Crystal record: Cd4As2S (P3m1)

This crystal was modelled from Mg4As2Se (P-6m2; itself a randomly generated crystal) by replacing Se by S, then rearranging the As and S atoms into a pattern of space group P3m1, then replacing Mg by Cd.

Structure relaxed by PBEsol in our DFT code. Relaxed separately: the machine-learned potential SevenNet-0.

Computing times, on virtual CPUs of a shared Intel Xeon (Granite Rapids) server
Method | k-points | One run
PBEsol (our DFT code) | 9×9×3 | 39 s on 1 CPU
LAK (VASP) | 9×9×3 | not given
HSE06 (VASP) | 5×5×2 | not given
SevenNet-0 | n/a | under 1 s on 1 CPU
One run is the wall time to compute the 7-atom cell from scratch, at fixed geometry with those k-points, plus any analysis of its bands, orbitals and charges, which differs between methods.

The density of states is a broadened average over interpolated bands, and can be 20% or more from the value at the Fermi level itself. The formation energy's elemental references include the S8 molecule.

The crystal is trigonal (P3m1). Its primitive cell in fractional coordinates:
a, b, c = 4.447, 4.447, 11.646 Å; α, β, γ = 90°, 90°, 120°
Cd 0.6667 0.3333 0.2554
Cd 0.6667 0.3333 0.7278
Cd 0.3333 0.6667 0.4918
Cd 0.3333 0.6667 0.005
As 0.3333 0.6667 0.2163
As 0.6667 0.3333 0.5041
S 0.3333 0.6667 0.7996

Formation energy (eV/atom): PBEsol gives −0.090, SevenNet-0 gives −0.178
Volume per atom (Å³): PBEsol gives 28.49, SevenNet-0 gives 30.68
Bulk modulus (GPa): SevenNet-0 gives 29
Density of states at E_F (states/eV per atom): PBEsol gives 0.09
Highest phonon at Γ (cm⁻¹): PBEsol gives 320, SevenNet-0 gives 286

It has no band gap in PBEsol.

At 0 K, PBEsol finds it unstable, with imaginary vibration at the zone centre (down to 26i cm⁻¹).